Relaxed surfaces of Sc2Tc3Si4 (P21/c)

Miller indices refer to the conventional cell with roughly a = 6.7 Å, b = 6.6 Å, c = 6.5 Å, beta = 109.7°. A slab's termination, or an adsorbate's site, needn't be the most stable one. Unless it was free, the lattice is the bulk crystal's, which may come from another functional.

A (100) slab (8 Sc, 16 Si and 12 Tc atoms), relaxed in r2SCAN:
36
Lattice="6.5058 0 0 0 6.5994 0 0 0 26.1729" pbc="T T F"
Si 0.154 0.323 7.421
Si 3.407 2.977 7.421
Sc 1.074 4.383 7.948
Sc 4.327 5.516 7.948
Tc 2.213 1.063 8.441
Tc 5.466 2.236 8.441
Si 4.131 0.885 9.914
Si 0.878 2.415 9.914
Si 5.615 4.214 9.948
Si 2.362 5.685 9.948
Tc 3.25 3.324 10.01
Tc 6.503 6.575 10.01
Tc 0.988 4.317 11.626
Tc 4.241 5.582 11.626
Sc 2.191 1.106 11.851
Sc 5.444 2.194 11.851
Si 3.184 3.593 12.484
Si 6.437 6.306 12.484
Si 4.346 0.293 13.689
Si 1.093 3.007 13.689
Sc 5.338 4.406 14.322
Sc 2.085 5.493 14.322
Tc 0.036 1.017 14.546
Tc 3.288 2.283 14.546
Tc 4.28 0.024 16.163
Si 1.914 0.915 16.224
Si 5.167 2.385 16.224
Tc 1.027 3.276 16.163
Si 3.398 4.185 16.259
Si 0.145 5.714 16.259
Tc 5.316 4.363 17.732
Tc 2.063 5.536 17.732
Sc 6.455 1.083 18.225
Sc 3.202 2.216 18.225
Si 0.869 3.623 18.752
Si 4.122 6.276 18.752

A (10-2) slab (16 Sc, 32 Si and 24 Tc atoms), relaxed in r2SCAN:
72
Lattice="6.5994 0 0 0 12.6691 0 0 0 27.2582" pbc="T T F"
Sc 2.104 1.658 7.633
Sc 1.196 7.993 7.633
Si 5.632 6.097 7.989
Si 4.267 12.432 7.989
Si 6.193 2.466 8.314
Si 3.706 8.801 8.314
Tc 0.923 4.446 8.403
Tc 2.376 10.781 8.403
Tc 6.591 0.049 8.908
Tc 3.308 6.384 8.908
Si 3.128 3.884 9.051
Si 0.172 10.218 9.051
Tc 4.263 1.755 9.611
Tc 5.636 8.089 9.611
Si 2.419 0.102 9.726
Si 0.881 6.436 9.726
Sc 5.465 4.577 10.223
Sc 4.434 10.911 10.223
Sc 1.125 2.309 10.63
Sc 2.175 8.643 10.63
Si 5.715 0.441 11.147
Si 4.184 6.775 11.147
Tc 2.256 5.065 11.303
Tc 1.043 11.4 11.303
Si 3.573 3.026 11.539
Si 6.326 9.361 11.539
Tc 3.317 0.522 12.08
Tc 6.582 6.856 12.08
Si 0.288 4.389 12.507
Si 3.012 10.724 12.507
Tc 5.563 2.348 12.741
Tc 4.336 8.682 12.741
Si 0.919 0.644 12.88
Si 2.381 6.978 12.88
Sc 4.405 5.158 13.38
Sc 5.494 11.492 13.38
Sc 2.195 2.754 13.878
Sc 1.105 9.088 13.878
Si 4.219 0.933 14.378
Si 5.681 7.268 14.378
Tc 1.036 5.564 14.517
Tc 2.263 11.898 14.517
Si 6.311 3.522 14.751
Si 3.588 9.857 14.751
Tc 0.017 1.055 15.179
Tc 3.282 7.39 15.179
Si 3.026 4.885 15.719
Si 0.273 11.22 15.719
Tc 4.343 2.846 15.955
Tc 5.556 9.181 15.955
Si 2.415 1.136 16.111
Si 0.884 7.471 16.111
Sc 5.474 5.603 16.629
Sc 4.425 11.937 16.629
Sc 1.134 3.335 17.036
Sc 2.166 9.669 17.036
Si 5.718 1.475 17.532
Si 4.181 7.81 17.532
Tc 2.336 6.157 17.647
Tc 0.963 12.491 17.647
Si 3.472 4.028 18.207
Si 6.427 10.362 18.207
Tc 3.292 1.527 18.35
Tc 0.008 7.862 18.35
Tc 5.676 3.465 18.855
Si 0.407 5.445 18.944
Tc 4.223 9.8 18.855
Si 2.893 11.779 18.944
Si 0.967 1.814 19.269
Si 2.333 8.149 19.269
Sc 4.496 6.253 19.625
Sc 5.403 12.588 19.625

A (010) slab (8 Sc, 16 Si and 12 Tc atoms), relaxed in r2SCAN:
36
Lattice="6.5058 0 0 2.2294 6.2513 0 0 0 27.0232" pbc="T T F"
Sc 4.265 1.715 7.451
Si 4.451 6.174 7.733
Tc 6.528 4.895 7.815
Si 2.207 3.722 8.046
Si 6.586 2.499 8.569
Tc 2.228 6.158 8.656
Si 4.038 0.113 9.6
Tc 2.174 1.725 9.645
Sc 4.434 4.22 9.622
Sc 7.705 4.273 10.643
Tc 5.571 1.68 10.773
Si 0.92 0.008 10.935
Si 3.36 2.526 11.567
Tc 3.258 0.054 11.929
Si 5.444 3.76 12.132
Si 7.86 6.215 12.726
Tc 3.241 4.594 12.879
Sc 1.089 1.918 12.96
Sc 4.342 1.918 14.063
Tc 6.494 4.594 14.145
Si 4.607 6.215 14.297
Si 2.191 3.76 14.891
Tc 6.511 0.054 15.094
Si 6.613 2.526 15.456
Si 4.173 0.008 16.088
Tc 2.318 1.68 16.25
Sc 4.453 4.273 16.381
Si 0.785 0.113 17.423
Tc 5.427 1.725 17.378
Sc 7.687 4.22 17.401
Tc 5.481 6.158 18.367
Si 3.333 2.499 18.455
Si 5.459 3.722 18.977
Tc 3.275 4.895 19.208
Si 7.704 6.174 19.29
Sc 1.012 1.715 19.572

A (21-1) slab (16 Sc, 32 Si and 24 Tc atoms), relaxed in r2SCAN:
72
Lattice="9.267 0 0 1.6975 9.9014 0 0 0 26.5455" pbc="T T F"
Si 2.557 4.659 7.624
Si 5.596 1.091 7.77
Tc 3.554 2.486 7.996
Sc 8.54 8.261 7.972
Si 1.588 1.199 8.125
Si 8.556 5.526 8.296
Sc 6.951 3.337 8.753
Tc 0.713 3.518 8.837
Sc 5.402 9.318 8.802
Tc 1.596 6.343 8.994
Tc 6.335 6.414 9.012
Si 3.942 7.062 8.993
Tc 2.526 9.092 9.251
Si 8.981 1.396 9.561
Si 4.783 1.734 9.935
Sc 3.974 4.486 9.898
Tc 6.849 0.426 9.978
Si 7.289 8.141 10.36
Si 9.805 8.187 10.369
Sc 2.208 1.832 10.786
Si 1.366 4.622 10.773
Tc 8.575 6.006 10.797
Si 6.418 4.909 10.923
Si 4.011 9.046 11.157
Tc 5.434 7.072 11.667
Tc 4.608 0.02 11.836
Tc 9.22 0.038 11.828
Sc 8.515 3.022 11.759
Sc 2.483 6.903 11.766
Tc 5.54 2.838 11.957
Si 6.938 0.848 12.434
Si 4.548 5.003 12.62
Tc 2.402 3.966 12.883
Si 9.598 5.3 12.892
Sc 8.656 8.098 12.854
Si 3.622 1.82 13.245
Si 1.078 1.773 13.301
Sc 7.009 5.396 13.692
Si 6.066 8.194 13.653
Tc 3.995 9.528 13.663
Si 1.849 8.491 13.925
Si 7.029 2.745 14.111
Tc 8.427 0.755 14.588
Tc 4.747 3.555 14.718
Tc 9.359 3.572 14.71
Sc 5.452 0.571 14.786
Sc 3.915 6.592 14.78
Tc 10.231 6.422 14.878
Si 2.386 4.448 15.389
Si 9.246 8.585 15.623
Tc 7.089 7.488 15.749
Sc 2.492 1.761 15.76
Si 5.031 8.872 15.773
Si 5.86 5.308 16.177
Si 8.375 5.353 16.185
Si 9.184 1.859 16.611
Tc 7.118 3.166 16.568
Sc 2.423 9.009 16.648
Si 4.985 2.196 16.984
Tc 3.871 4.402 17.295
Tc 9.329 7.081 17.533
Si 2.456 6.432 17.552
Tc 4.801 7.151 17.552
Tc 3.987 0.075 17.709
Sc 0.995 4.176 17.744
Sc 7.015 0.256 17.793
Si 7.108 7.969 18.249
Si 3.112 2.394 18.421
Tc 1.146 1.107 18.55
Sc 7.125 5.234 18.573
Si 8.37 2.502 18.775
Si 3.84 8.835 18.921
